Relaxed structures: C2/c Ta2O5(100) on P3221 SiO2(10-10)

1 cell of Ta2O5(100) on 1 of SiO2(10-10), with [010] along [1-210]; the film is strained by +0.8% and −2.3% in the plane and +0.3% along its normal. The learned potential PET-MAD placed the film on the substrate, for up to three pairs of terminations. DFT then relaxed up to 6 Å on each side of the interface, with the rest of the substrate held and the rest of the film rigid, and the same atoms of each slab alone.

The interface (60 O, 15 Si and 12 Ta atoms), relaxed in r2SCAN+rVV10:
87
Lattice="4.874 0 0 0 5.3827 0 0 0 53.76" pbc="T T F"
O 4.473 4.505 7.014
Si 4.843 3.753 8.265
O 4.135 2.419 8.807
O 1.075 4.196 9.361
O 2.128 1.178 9.951
Si 3.595 1.794 10.197
Si 1.16 5.38 10.473
O 4.555 0.599 10.704
O 3.562 2.972 11.3
O 1.696 4.76 11.856
Si 2.619 3.579 12.46
O 1.676 2.396 13.024
O 3.544 4.193 13.625
O 4.529 1.19 14.193
Si 1.132 1.794 14.419
Si 3.569 0 14.719
O 2.092 0.604 14.945
O 1.107 2.984 15.513
O 4.112 4.779 16.111
Si 0.173 3.588 16.679
O 4.112 2.398 17.248
O 1.107 4.193 17.846
O 2.092 1.19 18.414
Si 3.569 1.794 18.64
Si 1.132 0 18.94
O 4.529 0.604 19.166
O 3.544 2.984 19.734
O 1.675 4.779 20.332
Si 2.61 3.588 20.9
O 1.675 2.398 21.469
O 3.544 4.193 22.067
O 4.529 1.19 22.635
Si 1.132 1.794 22.861
Si 3.566 0.002 23.158
O 2.088 0.6 23.381
O 1.109 2.984 23.963
O 4.096 4.764 24.551
Si 0.1 3.523 25.101
O 4.024 2.285 25.53
O 0.911 4.049 26.396
O 2.04 1 26.641
Si 3.422 1.784 26.942
Si 1.035 5.342 27.339
O 4.451 0.675 27.617
O 3.231 3.017 27.937
O 1.469 4.992 28.881
O 0.978 2.268 29.292
Ta 2.523 3.323 29.751
Ta 0.112 0.762 30.094
O 3.983 4.534 30.091
O 3.43 1.76 30.343
O 1.85 3.676 31.593
O 0.873 0.879 31.778
O 3.438 0.13 33.039
O 4.036 2.827 33.038
Ta 2.458 3.975 33.346
Ta 0.079 1.295 33.489
O 1.668 2.229 34.241
O 0.933 4.904 34.249
O 4.096 1.211 35.358
O 3.368 3.902 35.357
Ta 2.548 2.127 36.183
Ta 0.041 4.818 36.183
O 1.571 0.624 36.572
O 1.017 3.314 36.575
O 3.272 2.496 37.916
O 4.192 5.19 37.916
O 1.02 1.681 39.259
O 1.569 4.373 39.259
Ta 0.039 0.18 39.645
Ta 2.549 2.87 39.645
O 3.368 1.096 40.475
O 4.095 3.788 40.475
O 0.931 0.067 41.577
O 1.659 2.759 41.578
Ta 2.492 0.994 42.4
Ta 0.1 3.686 42.401
O 4.043 2.147 42.789
O 3.42 4.837 42.792
O 1.81 1.372 44.133
O 0.775 4.063 44.136
Ta 2.381 1.482 45.934
Ta 0.2 4.172 45.936
O 3.924 0.347 45.967
O 3.528 3.039 45.973
O 1.093 2.665 46.744
O 1.485 5.358 46.744

The strained slab of C2/c Ta2O5(100) alone (30 O and 12 Ta atoms), relaxed in r2SCAN+rVV10:
42
Lattice="4.874 0 0 0 5.3827 0 0 0 30.72" pbc="T T F"
O 1.093 2.329 6.533
O 1.504 5.02 6.534
Ta 0.212 0.806 7.34
O 3.539 1.954 7.34
Ta 2.385 3.498 7.339
O 3.932 4.645 7.339
O 0.791 0.928 9.137
O 1.808 3.619 9.137
O 3.428 0.136 10.492
O 4.046 2.827 10.492
Ta 0.106 1.283 10.874
Ta 2.494 3.975 10.873
O 1.67 2.214 11.695
O 0.932 4.905 11.695
O 4.102 1.206 12.806
O 3.374 3.897 12.805
Ta 2.554 2.123 13.631
Ta 0.047 4.813 13.631
O 1.577 0.619 14.02
O 1.023 3.309 14.022
O 3.278 2.491 15.364
O 4.198 5.185 15.364
O 1.026 1.676 16.707
O 1.575 4.368 16.707
Ta 0.045 0.175 17.093
Ta 2.555 2.865 17.093
O 3.374 1.091 17.923
O 4.101 3.783 17.923
O 0.937 0.062 19.025
O 1.665 2.754 19.026
Ta 2.498 0.989 19.848
Ta 0.106 3.681 19.849
O 4.05 2.142 20.237
O 3.426 4.832 20.24
O 1.817 1.367 21.581
O 0.782 4.058 21.584
O 3.93 0.342 23.415
Ta 2.387 1.476 23.382
O 3.534 3.034 23.421
Ta 0.206 4.167 23.384
O 1.099 2.66 24.191
O 1.491 5.353 24.192

The interface (60 O, 15 Si and 12 Ta atoms), relaxed in r2SCAN+rVV10:
87
Lattice="4.874 0 0 0 5.3827 0 0 0 53.76" pbc="T T F"
O 0.984 3.945 7.458
O 2.753 0.761 7.696
Si 1.468 5.165 8.247
Si 3.839 1.584 8.465
O 0.406 1.032 8.554
O 3.558 2.802 9.409
O 1.97 4.863 9.812
Si 2.636 3.586 10.507
O 1.626 2.469 11.082
O 3.572 4.16 11.693
O 4.532 1.18 12.216
Si 1.129 1.802 12.461
Si 3.569 0 12.762
O 2.092 0.604 12.988
O 1.107 2.984 13.556
O 4.112 4.779 14.154
Si 0.173 3.588 14.723
O 4.112 2.398 15.291
O 1.107 4.193 15.889
O 2.092 1.19 16.457
Si 3.569 1.794 16.683
Si 1.132 0 16.983
O 4.529 0.604 17.209
O 3.544 2.984 17.777
O 1.675 4.779 18.375
Si 2.61 3.588 18.944
O 1.675 2.398 19.512
O 3.544 4.193 20.11
O 4.529 1.19 20.678
Si 1.132 1.794 20.904
Si 3.569 0 21.204
O 2.092 0.604 21.43
O 1.107 2.984 21.998
O 4.121 4.782 22.596
Si 0.131 3.547 23.153
O 4.024 2.357 23.631
O 0.998 4.066 24.412
O 1.997 1.095 24.666
Si 3.444 1.724 24.994
Si 1.049 5.376 25.365
O 4.44 0.584 25.56
O 3.273 2.881 26.103
O 1.716 4.93 26.78
Si 2.299 3.468 27.234
O 1.038 2.541 27.601
O 3.25 3.831 28.541
O 3.729 1.174 28.722
Ta 0.009 2.629 29.292
Ta 2.464 0.064 29.642
O 0.879 4.348 29.588
O 1.403 1.552 29.996
O 4.167 2.558 31.163
O 3.195 5.179 31.307
O 0.873 0.638 32.594
O 1.479 3.32 32.606
Ta 4.764 2.187 32.903
Ta 2.38 4.857 33.045
O 3.24 1.245 33.794
O 3.976 3.923 33.801
O 0.802 2.247 34.914
O 1.53 4.938 34.914
Ta 2.348 1.331 35.74
Ta 4.856 4.021 35.74
O 3.878 0.142 36.129
O 3.324 2.834 36.131
O 1.626 0.959 37.472
O 0.705 3.653 37.472
O 3.877 1.776 38.816
O 3.328 4.468 38.816
Ta 2.347 0.586 39.202
Ta 4.856 3.279 39.202
O 1.528 2.361 40.031
O 0.801 5.052 40.032
O 3.239 0.699 41.133
O 3.967 3.39 41.134
Ta 2.407 2.463 41.958
Ta 4.799 5.155 41.957
O 0.853 1.311 42.348
O 1.477 4.001 42.346
O 3.083 2.086 43.693
O 4.118 4.777 43.69
O 1.357 0.419 45.524
Ta 2.508 1.976 45.493
O 0.961 3.11 45.53
Ta 4.688 4.667 45.491
O 3.793 0.791 46.301
O 3.4 3.484 46.3
